Relaxed point defects in GaInS2 (R3m)

Each is one defect in a periodic cell, named by the atoms that it adds and removes. Nearby atoms may have rearranged, and its site needn't be the most stable one. Unless it was free, the lattice is the bulk crystal's, which may come from another functional.

Ga in place of one S atom (Ga13In12S23, charge +2, atomic moments summing to 0.6 μB), relaxed in r2SCAN+rVV10:
48
Lattice="1.8569 7.5047 7.9889 7.4278 -2.1442 7.9889 9.2847 -1.0721 -7.9889" pbc="T T T"
In 9.512 -0.965 -5.539
S 7.629 -0.009 -4.152
Ga 10.958 -0.059 -2.724
S 14.847 -2.136 -1.057
S 5.607 1.072 -1.056
S 11.14 4.264 -1.065
S 12.896 1.011 -0.921
S 9.337 1.016 -0.82
Ga 3.696 0.003 -0.184
Ga 14.856 -0.026 -0.004
Ga 12.971 3.231 0.004
Ga 9.304 3.28 0.039
Ga 7.365 -0.042 0.061
Ga 11.16 -0.005 0.358
In 3.522 0.08 2.457
In 14.841 0.014 2.624
In 5.577 3.218 2.604
In 12.994 3.189 2.63
In 7.363 0.012 2.691
In 9.314 3.277 2.669
In 7.513 6.42 2.677
In 11.124 -0.016 2.943
S 16.794 0.988 3.823
S 5.375 1.052 3.834
S 3.619 4.158 3.838
S 11.21 4.438 3.844
S 14.811 4.404 3.826
S 7.414 4.272 3.919
S 11.17 -2.256 3.971
S 9.203 1.141 3.975
S 13.063 1.1 4.002
S 9.298 -1.072 6.773
S 7.382 2.147 6.943
S 11.17 2.168 6.94
S 5.551 5.309 6.947
S 14.887 2.156 6.971
S 9.266 5.352 6.998
S 13 5.428 7.139
Ga 7.469 -2.127 7.803
Ga 9.283 1.045 7.792
Ga 13.018 1.079 7.97
Ga 7.402 4.272 8.002
Ga 11.082 4.267 8.036
Ga 14.924 4.27 8.028
In 9.274 0.928 10.431
In 7.423 4.298 10.631
In 11.124 4.242 10.666
S 9.275 5.355 11.915

Ga in place of one S atom (Ga13In12S23, charge -2, atomic moments summing to 0.5 μB), loosely relaxed in r2SCAN+rVV10:
48
Lattice="1.8569 7.5047 7.9889 7.4278 -2.1442 7.9889 9.2847 -1.0721 -7.9889" pbc="T T T"
In 9.218 -1.074 -5.575
S 11.122 0.003 -4.31
S 7.453 0.002 -4.082
S 14.703 -2.101 -1.017
S 5.715 1.094 -0.957
S 11.077 4.185 -1.005
S 9.298 1.018 -0.937
S 12.96 1.069 -0.944
Ga 3.646 0.047 -0.232
Ga 14.837 0.007 0.023
Ga 5.574 3.232 0.041
Ga 12.975 3.24 0.007
Ga 7.452 -0.01 0.097
Ga 11.144 0.008 0.085
Ga 9.29 3.178 0.054
In 3.733 -0.023 2.432
In 14.855 0.005 2.648
In 12.992 3.266 2.631
In 7.408 0.005 2.711
In 11.131 0.011 2.703
In 5.549 3.218 2.662
In 9.282 3.228 2.668
S 16.713 1.045 3.926
S 5.51 1.067 3.905
S 13.001 1.114 3.917
S 3.682 4.266 3.93
S 7.415 4.296 3.929
S 11.133 4.349 3.887
S 14.829 4.337 3.914
S 11.148 -2.13 3.984
S 9.272 1.087 3.988
Ga 9.292 -1.058 6.506
S 7.342 2.218 7.01
S 11.224 2.257 7.022
S 5.577 5.265 6.978
S 14.87 2.161 7.062
S 9.263 5.347 7.099
S 12.972 5.399 7.064
Ga 7.465 -2.077 7.74
Ga 9.271 1.002 7.787
Ga 7.364 4.273 8.073
Ga 11.144 4.311 8.083
Ga 14.836 4.318 8.053
In 9.272 1.14 10.446
In 7.4 4.28 10.683
In 11.137 4.283 10.7
In 14.867 4.304 10.661
S 9.275 5.354 11.974

In in place of one S atom (Ga12In13S23, charge +1), relaxed in r2SCAN+rVV10:
48
Lattice="1.8569 7.5047 7.9889 7.4278 -2.1442 7.9889 9.2847 -1.0721 -7.9889" pbc="T T T"
In 9.649 -0.947 -5.425
S 7.649 -0.039 -4.125
In 11.032 1.284 -2.791
S 5.588 1.036 -1.072
S 14.86 -2.195 -1.049
S 11.142 4.13 -1.029
S 12.99 0.977 -0.756
S 9.242 0.99 -0.632
Ga 3.692 -0.031 -0.128
Ga 5.606 3.184 -0.056
Ga 14.939 -0.115 0.033
Ga 7.264 -0.094 0.138
Ga 9.294 3.249 0.145
Ga 12.999 3.197 0.094
Ga 11.156 -0.129 0.311
In 3.451 0.083 2.499
In 14.847 -0.047 2.628
In 5.607 3.194 2.564
In 13.003 3.201 2.7
In 9.343 3.305 2.747
In 7.536 6.413 2.671
In 7.273 -0.004 2.762
In 11.124 -0.058 2.89
S 16.824 1.021 3.689
S 3.599 4.188 3.671
S 5.307 1.091 3.88
S 9.203 1.101 3.945
S 7.389 4.27 3.937
S 11.229 4.428 3.93
S 14.852 4.393 3.851
S 11.172 -2.278 3.97
S 13.062 1.058 3.978
S 9.285 -1.167 6.754
S 7.374 2.118 6.892
S 11.206 2.16 6.896
S 5.523 5.274 6.944
S 14.92 2.122 6.993
S 9.263 5.348 6.976
S 13.025 5.372 7.058
Ga 9.297 0.994 7.625
Ga 7.404 4.254 7.94
Ga 1.888 7.434 7.917
Ga 11.127 4.282 7.981
Ga 14.901 4.261 8.026
In 9.269 0.931 10.205
In 11.125 4.317 10.599
In 7.417 4.36 10.555
S 9.264 5.318 11.932

In in place of one S atom (Ga12In13S23, charge +3), relaxed in r2SCAN+rVV10:
48
Lattice="1.8569 7.5047 7.9889 7.4278 -2.1442 7.9889 9.2847 -1.0721 -7.9889" pbc="T T T"
In 9.307 -1.087 -5.556
S 7.561 -0.01 -4.14
In 11.091 0.024 -2.899
S 11.15 4.279 -1.053
S 14.855 -2.139 -1.03
S 5.601 1.065 -1.026
S 11.143 -2.056 -0.875
S 9.374 1.021 -0.874
S 12.9 1.013 -0.913
Ga 3.682 0.01 -0.204
Ga 7.398 -0.044 0.04
Ga 12.977 3.245 0.018
Ga 9.301 3.279 0.03
Ga 11.15 -0.009 0.361
In 3.656 -0.001 2.453
In 14.836 0.015 2.628
In 5.582 3.221 2.611
In 12.994 3.189 2.647
In 7.422 0.016 2.674
In 9.293 3.246 2.674
In 7.449 6.418 2.67
In 11.139 -0.009 2.948
S 5.431 1.045 3.838
S 16.773 1.006 3.853
S 3.649 4.188 3.877
S 7.414 4.278 3.924
S 11.188 4.395 3.884
S 14.816 4.38 3.872
S 11.155 -2.241 3.994
S 9.221 1.133 4
S 13.074 1.103 4.012
S 9.298 -1.064 6.777
S 11.169 2.167 6.939
S 7.395 2.155 6.954
S 14.881 2.151 6.964
S 5.555 5.325 6.96
S 9.269 5.351 6.993
Ga 7.483 -2.12 7.777
Ga 9.291 1.052 7.77
Ga 5.59 1.05 7.99
Ga 13.018 1.084 7.98
Ga 7.413 4.286 8.017
Ga 11.086 4.275 8.029
Ga 14.903 4.265 8.023
In 9.288 1.113 10.415
In 7.428 4.308 10.647
In 11.135 4.265 10.668
S 9.282 5.369 11.911

In in place of one S atom (Ga12In13S23, charge -1), loosely relaxed in r2SCAN+rVV10:
48
Lattice="1.8569 7.5047 7.9889 7.4278 -2.1442 7.9889 9.2847 -1.0721 -7.9889" pbc="T T T"
In 9.228 -1.097 -5.566
S 11.126 -0.002 -4.333
S 7.463 -0.012 -4.101
S 14.65 -2.124 -0.99
S 5.787 1.08 -0.971
S 11.056 4.119 -0.999
S 9.321 1.006 -0.943
S 12.989 1.074 -0.944
Ga 3.834 -0.043 -0.211
Ga 14.857 0.006 0.031
Ga 12.993 3.231 0.027
Ga 7.503 -0.03 0.101
Ga 11.171 0.014 0.077
Ga 9.277 3.13 0.089
Ga 5.589 3.217 0.052
In 3.752 -0.02 2.448
In 12.994 3.245 2.649
In 7.425 0.002 2.71
In 11.156 0.016 2.696
In 14.875 0.005 2.653
In 5.549 3.204 2.672
In 9.289 3.209 2.714
In 7.414 6.44 2.716
S 5.525 1.05 3.913
S 16.727 1.039 3.949
S 13.022 1.097 3.935
S 3.685 4.269 3.933
S 11.145 4.347 3.904
S 14.829 4.345 3.914
S 11.114 -2.11 4.018
S 9.291 1.037 4.031
S 7.41 4.278 3.95
In 9.298 -1.066 6.608
S 7.357 2.238 7.003
S 11.266 2.294 7.012
S 5.626 5.227 6.999
S 12.972 5.415 7.049
S 14.88 2.157 7.096
S 9.275 5.339 7.095
Ga 9.313 1.184 7.826
Ga 7.412 4.26 8.108
Ga 11.163 4.34 8.078
Ga 14.775 4.314 8.088
In 9.276 1.15 10.474
In 7.407 4.277 10.724
In 11.143 4.28 10.691
S 9.303 5.365 11.999
Ga 9.161 5.306 15.744

In in place of one S atom (Ga12In13S23, charge -3), loosely relaxed in r2SCAN+rVV10:
48
Lattice="1.8569 7.5047 7.9889 7.4278 -2.1442 7.9889 9.2847 -1.0721 -7.9889" pbc="T T T"
In 9.203 -1.06 -5.456
S 11.141 -0.008 -4.185
S 7.405 0.023 -3.983
S 14.786 -2.092 -1.011
S 9.285 1.017 -0.98
S 11.117 4.258 -0.96
S 5.638 1.095 -0.911
S 12.977 1.085 -0.945
Ga 3.458 0.137 -0.086
Ga 7.415 -0.002 0.047
Ga 11.142 0.007 0.011
Ga 14.841 -0.006 0.036
Ga 9.306 3.204 -0.013
Ga 12.984 3.257 0.018
Ga 5.572 3.226 0.059
In 3.769 -0.059 2.566
In 7.357 0.007 2.648
In 11.137 0.029 2.611
In 9.295 3.29 2.587
In 7.54 6.431 2.588
In 14.847 -0.021 2.672
In 5.554 3.225 2.688
In 12.999 3.268 2.653
S 11.187 -2.142 3.835
S 9.258 1.116 3.854
S 12.968 1.093 3.906
S 7.443 4.314 3.91
S 11.129 4.303 3.933
S 16.68 1.034 3.977
S 5.571 1.1 3.982
S 3.726 4.301 4.002
S 14.838 4.261 4.004
In 9.328 -1.067 5.947
S 14.852 2.147 7.023
S 5.55 5.306 6.997
S 12.988 5.38 7.039
S 7.374 2.175 7.087
S 11.201 2.191 7.052
S 9.236 5.327 7.098
Ga 7.675 -1.943 7.858
Ga 9.283 0.784 7.894
Ga 11.139 4.272 8.03
Ga 14.905 4.312 7.983
Ga 7.309 4.267 8.057
In 9.296 1.135 10.552
In 11.135 4.232 10.629
In 7.356 4.228 10.655
S 9.265 5.322 11.876

In in place of one S atom (Ga12In13S23, charge +2, atomic moments summing to 0.6 μB), relaxed in r2SCAN+rVV10:
48
Lattice="1.8569 7.5047 7.9889 7.4278 -2.1442 7.9889 9.2847 -1.0721 -7.9889" pbc="T T T"
In 9.55 -1.01 -5.462
S 7.621 -0.041 -4.139
In 11.09 0.84 -2.944
S 5.594 1.045 -1.05
S 14.854 -2.165 -1.036
S 11.146 4.225 -1.001
S 9.321 1.025 -0.754
S 12.938 1.019 -0.813
Ga 3.692 -0.008 -0.143
Ga 5.594 3.2 -0.034
Ga 7.343 -0.058 0.081
Ga 12.986 3.235 0.098
Ga 9.297 3.27 0.114
Ga 11.15 -0.096 0.321
In 3.477 0.044 2.503
In 14.849 -0.03 2.632
In 5.583 3.197 2.59
In 7.341 0.002 2.714
In 12.991 3.18 2.711
In 9.316 3.276 2.732
In 7.506 6.396 2.675
In 11.128 -0.055 2.905
S 16.83 0.971 3.787
S 5.348 1.05 3.848
S 3.589 4.156 3.782
S 7.384 4.259 3.945
S 11.204 4.408 3.926
S 14.836 4.373 3.876
S 11.17 -2.275 3.986
S 13.066 1.048 4.001
S 9.215 1.102 3.975
S 9.287 -1.134 6.76
S 7.365 2.143 6.885
S 11.205 2.17 6.882
S 14.903 2.131 6.993
S 5.54 5.297 6.982
S 9.268 5.347 6.998
S 13.011 5.387 7.084
Ga 9.293 1.033 7.592
Ga 5.622 1.007 8.003
Ga 7.415 4.257 7.985
Ga 11.12 4.271 8.003
Ga 14.892 4.264 8.032
In 9.277 1.115 10.189
In 7.415 4.318 10.618
In 11.139 4.28 10.637
S 9.276 5.335 11.916
Ga 9.317 5.353 15.858

In in place of one S atom (Ga12In13S23, charge -2, atomic moments summing to 0.5 μB), loosely relaxed in r2SCAN+rVV10:
48
Lattice="1.8569 7.5047 7.9889 7.4278 -2.1442 7.9889 9.2847 -1.0721 -7.9889" pbc="T T T"
In 9.218 -1.08 -5.53
S 11.134 -0.009 -4.272
S 7.448 -0.001 -4.049
S 14.699 -2.101 -0.998
S 11.081 4.175 -0.979
S 9.311 1.004 -0.946
S 5.737 1.092 -0.931
S 12.976 1.077 -0.931
Ga 3.687 0.032 -0.17
Ga 14.843 0.004 0.043
Ga 12.988 3.242 0.029
Ga 7.472 -0.018 0.097
Ga 11.158 0.005 0.071
Ga 5.588 3.226 0.069
Ga 9.29 3.161 0.052
In 3.755 -0.04 2.49
In 7.411 -0.003 2.705
In 11.147 0.013 2.683
In 14.866 -0.007 2.668
In 5.561 3.215 2.69
In 9.293 3.232 2.666
In 13.003 3.251 2.655
In 7.464 6.435 2.669
S 5.539 1.065 3.938
S 13.004 1.094 3.933
S 7.434 4.293 3.945
S 11.143 4.333 3.911
S 11.156 -2.125 3.974
S 16.712 1.032 3.965
S 9.281 1.07 3.985
S 3.704 4.272 3.971
S 14.839 4.313 3.952
In 9.313 -1.069 6.277
S 11.245 2.255 7.048
S 5.59 5.254 6.999
S 14.87 2.149 7.066
S 7.36 2.211 7.052
S 9.264 5.334 7.116
S 12.982 5.398 7.063
Ga 7.448 -2.088 7.789
Ga 9.298 1.01 7.851
Ga 7.364 4.266 8.099
Ga 11.158 4.312 8.084
Ga 14.84 4.306 8.054
In 9.288 1.141 10.503
In 7.403 4.257 10.703
In 11.151 4.263 10.692
S 9.298 5.343 11.977

In in place of one Ga atom (Ga11In13S24, charge -2), relaxed in r2SCAN+rVV10:
48
Lattice="1.8569 7.5047 7.9889 7.4278 -2.1442 7.9889 9.2847 -1.0721 -7.9889" pbc="T T T"
S 11.022 -0.116 -4.121
S 7.332 0.079 -3.914
S 14.7 -2.081 -1.068
S 9.316 0.956 -1.06
S 5.682 1.093 -0.975
S 11.147 4.241 -1.008
S 12.983 1.113 -0.939
Ga 3.746 0.094 -0.072
Ga 7.494 -0.024 0.009
Ga 11.128 -0.002 0.041
Ga 14.824 -0.023 0.004
Ga 5.638 3.244 0.034
Ga 9.343 3.161 0.058
Ga 12.929 3.253 0.079
In 14.854 -0.064 2.615
In 3.614 0.003 2.555
In 7.442 0.035 2.62
In 1.79 3.056 2.554
In 5.58 3.222 2.641
In 11.091 0.011 2.659
In 12.927 3.227 2.725
In 9.382 3.488 2.672
In 7.476 6.426 2.672
In 10.83 6.131 2.795
S 5.51 1.044 3.839
S 16.723 1.046 3.84
S 3.634 4.23 3.827
S 14.884 4.298 3.848
S 11.095 -2.179 3.867
S 13.009 1.024 3.888
S 9.255 1.173 3.855
S 7.367 4.294 3.982
S 11.257 4.108 4.325
S 9.688 -0.847 6.628
S 7.426 2.118 7.009
S 11.221 2.197 7.03
S 14.905 2.166 7.039
S 9.26 5.338 6.99
S 5.539 5.363 7.041
S 12.981 5.383 7.023
Ga 9.368 1.034 7.935
Ga 7.41 4.269 7.987
Ga 11.146 4.319 7.997
Ga 14.863 4.308 8.047
In 7.606 -1.917 8.06
In 7.439 4.274 10.591
In 11.102 4.26 10.599
S 9.271 5.375 11.877

In in place of one Ga atom (Ga31In33S64, charge -1, atomic moments summing to 0.4 μB), relaxed in r2SCAN+rVV10:
128
Lattice="-14.8555 0 0 -7.4278 -12.8653 0 -7.4278 -4.2884 15.9778" pbc="T T T"
Ga -14.856 -12.851 0.033
Ga -18.548 -12.825 0.003
Ga -11.164 -12.825 0.02
Ga -16.707 -9.619 0.018
Ga -13.009 -9.62 0.021
Ga -9.316 -9.609 0.001
Ga -14.857 -6.417 0.032
Ga -11.142 -6.409 0.033
Ga -7.427 -6.415 0.013
Ga -3.714 -6.414 0.034
Ga -16.705 -3.226 0.026
Ga -13.005 -3.22 0.019
Ga -9.286 -3.198 0.022
Ga -5.569 -3.199 0.029
In -7.431 -12.83 0.057
In -18.574 -12.875 2.627
In -14.857 -12.888 2.647
In -11.142 -12.873 2.642
In -20.427 -9.68 2.621
In -16.713 -9.67 2.636
In -13.004 -9.666 2.639
In -9.29 -9.679 2.622
In -18.575 -6.452 2.648
In -11.142 -6.456 2.647
In -7.43 -6.453 2.632
In -16.705 -3.238 2.647
In -13.008 -3.238 2.641
In -9.285 -3.241 2.641
In -5.57 -3.24 2.647
In -14.856 -6.455 2.65
In -22.291 -12.891 2.817
S -16.712 -11.816 3.909
S -13.001 -11.81 3.913
S -18.572 -8.601 3.903
S -14.859 -8.601 3.915
S -11.141 -8.603 3.908
S -7.428 -8.605 3.889
S -16.713 -5.383 3.917
S -12.998 -5.381 3.918
S -9.283 -5.385 3.915
S -5.577 -5.384 3.918
S -11.147 -2.157 3.897
S -7.429 -2.168 3.915
S -3.706 -2.156 3.903
S -20.39 -11.796 3.961
S -9.329 -11.788 3.972
S -14.854 -2.213 3.976
S -24.142 -13.925 6.999
S -20.426 -13.925 6.997
S -16.712 -13.926 6.995
S -12.999 -13.925 6.996
S -22.282 -10.709 7
S -18.569 -10.711 6.998
S -14.858 -10.71 6.993
S -11.142 -10.71 7
S -20.426 -7.492 6.992
S -16.714 -7.497 6.989
S -13 -7.496 6.987
S -9.285 -7.496 6.992
S -18.571 -4.278 6.995
S -14.856 -4.28 6.997
S -11.141 -4.277 6.995
S -7.429 -4.277 6.996
Ga -22.282 -14.997 8.005
Ga -18.568 -14.996 8.005
Ga -14.855 -14.995 8.005
Ga -11.143 -14.997 8.006
Ga -20.425 -11.78 8.009
Ga -16.711 -11.779 8.005
Ga -13.002 -11.778 8.004
Ga -9.284 -11.778 8.009
Ga -18.569 -8.563 8.002
Ga -14.857 -8.563 8
Ga -11.144 -8.561 8.002
Ga -7.427 -8.56 8.004
Ga -16.715 -5.353 8
Ga -12.997 -5.352 8.001
Ga -9.285 -5.35 8.003
Ga -5.572 -5.348 8.004
In -25.997 -15.028 10.625
In -22.283 -15.033 10.623
In -18.571 -15.029 10.624
In -14.855 -15.027 10.623
In -24.141 -11.809 10.627
In -20.429 -11.811 10.627
In -16.712 -11.806 10.622
In -13 -11.804 10.621
In -22.285 -8.594 10.624
In -18.567 -8.595 10.62
In -14.855 -8.593 10.621
In -11.144 -8.594 10.62
In -20.427 -5.376 10.623
In -16.71 -5.38 10.618
In -13.001 -5.38 10.618
In -9.288 -5.377 10.622
S -24.137 -13.956 11.894
S -20.427 -13.958 11.895
S -16.712 -13.953 11.889
S -12.997 -13.949 11.889
S -22.284 -10.737 11.899
S -18.57 -10.738 11.894
S -14.856 -10.737 11.896
S -11.142 -10.737 11.895
S -20.423 -7.522 11.89
S -16.711 -7.522 11.892
S -12.997 -7.522 11.893
S -9.288 -7.522 11.891
S -18.565 -4.311 11.89
S -14.854 -4.31 11.895
S -11.145 -4.31 11.893
S -7.43 -4.307 11.898
S -27.74 -15.999 14.905
S -16.839 -15.993 14.909
S -22.285 -6.548 14.927
S -24.113 -16.06 14.991
S -20.452 -16.062 14.996
S -25.978 -12.824 14.981
S -22.285 -12.843 14.985
S -18.596 -12.821 14.986
S -14.858 -12.848 14.986
S -24.148 -9.653 14.998
S -20.421 -9.653 14.999
S -16.716 -9.631 14.989
S -12.992 -9.63 14.992
S -18.573 -6.414 14.999
S -14.854 -6.418 14.994
S -11.136 -6.413 15.009
Ga -27.829 -13.903 15.974

One S vacancy (Ga32In32S63, charge -1, atomic moments summing to 0.6 μB), relaxed in r2SCAN+rVV10:
127
Lattice="-14.8555 0 0 -7.4278 -12.8653 0 -7.4278 -4.2884 15.9778" pbc="T T T"
Ga -18.552 -12.851 0.036
Ga -7.438 -12.854 0.038
Ga -20.414 -9.629 0.039
Ga -16.725 -9.615 0.045
Ga -14.873 -6.397 0.036
Ga -11.147 -6.423 0.045
Ga -7.428 -6.422 0.034
Ga -16.721 -3.235 0.025
Ga -12.991 -3.231 0.019
Ga -9.273 -3.214 0.04
Ga -5.573 -3.211 0.039
Ga -14.86 -12.845 0.062
Ga -11.173 -12.837 0.064
Ga -13.066 -9.589 0.105
Ga -9.326 -9.629 0.065
In -18.493 -6.479 2.608
In -7.4 -6.443 2.649
In -16.675 -3.286 2.647
In -13.008 -3.247 2.636
In -22.298 -12.852 2.655
In -18.549 -12.851 2.653
In -14.844 -12.863 2.69
In -11.189 -12.816 2.687
In -16.377 -9.66 2.675
In -20.335 -9.646 2.662
In -9.378 -9.635 2.688
In -13.444 -9.441 2.713
In -14.724 -6.698 2.675
In -11.154 -6.448 2.67
In -9.272 -3.233 2.658
In -5.545 -3.244 2.656
S -20.422 -11.795 3.917
S -9.293 -11.787 3.939
S -13.032 -11.702 3.928
S -18.379 -8.626 3.865
S -11.3 -8.6 3.905
S -7.414 -8.602 3.886
S -16.602 -5.467 3.869
S -12.992 -5.355 3.945
S -9.263 -5.385 3.92
S -5.502 -5.409 3.896
S -11.142 -2.153 3.896
S -7.403 -2.175 3.925
S -3.684 -2.154 3.895
S -14.85 -2.144 3.904
S -16.715 -11.82 3.964
S -24.141 -13.938 6.995
S -20.426 -13.936 6.992
S -16.713 -13.939 6.986
S -13.002 -13.938 6.982
S -22.284 -10.721 6.995
S -18.573 -10.72 6.992
S -14.859 -10.701 6.987
S -11.142 -10.72 6.99
S -20.422 -7.506 6.986
S -16.701 -7.51 6.998
S -13.015 -7.509 6.99
S -9.288 -7.507 6.983
S -18.567 -4.291 6.986
S -14.858 -4.284 6.992
S -11.141 -4.289 6.987
S -7.426 -4.292 6.986
Ga -22.282 -15.008 8.005
Ga -24.142 -11.793 8.003
Ga -20.427 -11.794 8.005
Ga -16.713 -11.794 7.991
Ga -13.004 -11.793 7.986
Ga -18.568 -8.578 8
Ga -14.855 -8.575 8.033
Ga -11.148 -8.576 7.99
Ga -7.43 -8.574 7.996
Ga -20.426 -5.363 7.997
Ga -16.712 -5.361 7.999
Ga -13.001 -5.36 7.993
Ga -9.286 -5.363 7.995
Ga -11.141 -2.146 7.999
Ga -7.429 -2.147 7.995
Ga -3.719 -2.146 7.995
In -26.003 -15.009 10.614
In -22.284 -15.007 10.624
In -18.573 -15.007 10.618
In -14.859 -15.012 10.614
In -24.142 -11.792 10.621
In -20.428 -11.794 10.623
In -16.713 -11.794 10.611
In -13.006 -11.795 10.607
In -22.287 -8.573 10.615
In -18.571 -8.574 10.62
In -14.856 -8.576 10.648
In -11.145 -8.573 10.611
In -20.43 -5.359 10.616
In -16.716 -5.359 10.619
In -12.999 -5.36 10.614
In -9.287 -5.358 10.614
S -24.146 -13.937 11.882
S -20.426 -13.937 11.89
S -16.713 -13.936 11.88
S -13.004 -13.935 11.879
S -22.284 -10.714 11.882
S -18.565 -10.72 11.88
S -14.857 -10.729 11.889
S -11.151 -10.718 11.873
S -20.429 -7.502 11.883
S -16.719 -7.499 11.894
S -12.992 -7.498 11.892
S -9.289 -7.501 11.88
S -18.573 -4.286 11.883
S -14.855 -4.29 11.881
S -11.143 -4.286 11.881
S -7.431 -4.287 11.884
S -26.037 -12.85 14.945
S -22.31 -12.831 14.949
S -24.182 -9.621 14.936
S -27.856 -16.073 15.016
S -24.135 -16.085 14.998
S -20.442 -16.055 15.032
S -16.731 -16.065 15.026
S -14.873 -12.869 15.035
S -18.585 -12.849 15.017
S -20.394 -9.634 14.968
S -16.706 -9.642 15.006
S -13.011 -9.636 14.991
S -22.286 -6.425 15.01
S -18.56 -6.423 15.013
S -14.851 -6.423 15.014
S -11.148 -6.407 15.026
Ga -11.144 -10.722 15.966
